Relaxed crystal structures

K3MoO3 (R-3), relaxed in r2SCAN:
{"group": "R-3", "cell": {"a": 9.979, "c": 9.781}, "sites": [["Mo", "6c", 0, 0, 0.121], ["K", "18f", 0.3793, 0.0963, -0.0063], ["O", "18f", 0.0432, 0.1988, 0.1802]]}

Cs3MoO3 (R-3), relaxed in r2SCAN:
{"group": "R-3", "cell": {"a": 10.812, "c": 10.748}, "sites": [["Mo", "6c", 0, 0, 0.1119], ["Cs", "18f", 0.3851, 0.1011, -0.0085], ["O", "18f", 0.0313, 0.1793, 0.1679]]}

Na3MoSe3 (R-3), relaxed in r2SCAN:
{"group": "R-3", "cell": {"a": 11.247, "c": 10.525}, "sites": [["Mo", "6c", 0, 0, 0.1055], ["Na", "18f", 0.3933, 0.1204, 0.0073], ["Se", "18f", 0.0561, 0.2281, 0.1778]]}

Ca3MoAs3 (R-3), relaxed in r2SCAN:
{"group": "R-3", "cell": {"a": 11.131, "c": 10.753}, "sites": [["Mo", "6c", 0, 0, 0.1054], ["Ca", "18f", 0.3896, 0.1167, 0.004], ["As", "18f", 0.053, 0.2294, 0.186]]}

Ca3MoP3 (R-3), relaxed in r2SCAN:
{"group": "R-3", "cell": {"a": 10.823, "c": 10.548}, "sites": [["Mo", "6c", 0, 0, 0.1094], ["Ca", "18f", 0.3884, 0.1152, 0.0028], ["P", "18f", 0.0517, 0.2267, 0.1862]]}

Cs3MoO3 (C2/m), relaxed in r2SCAN:
{"group": "C2/m", "cell": {"a": 8.107, "b": 12.414, "c": 7.147, "beta": 110.07}, "sites": [["Cs", "4g", 0, 0.2786, 0], ["Cs", "4h", 0, 0.1902, 0.5], ["Cs", "4i", 0.6371, 0, 0.3591], ["Mo", "4i", 0.1649, 0, 0.093], ["O", "4i", 0.9189, 0, 0.1913], ["O", "8j", 0.256, 0.1269, 0.2424]]}

Cs3MoO3 (P-1), relaxed in r2SCAN:
{"group": "P-1", "cell": {"a": 8.183, "b": 6.799, "c": 7.12, "alpha": 99.28, "beta": 103.75, "gamma": 101.09}, "sites": [["Mo", "2i", 0.1309, 0.0203, 0.9523], ["O", "2i", 0.2994, 0.9467, 0.1417], ["O", "2i", 0.2048, 0.2978, 0.9382], ["O", "2i", 0.0872, 0.8433, 0.7016], ["Cs", "2i", 0.1046, 0.5792, 0.2644], ["Cs", "2i", 0.2607, 0.143, 0.519], ["Cs", "2i", 0.5872, 0.3065, 0.1387]]}
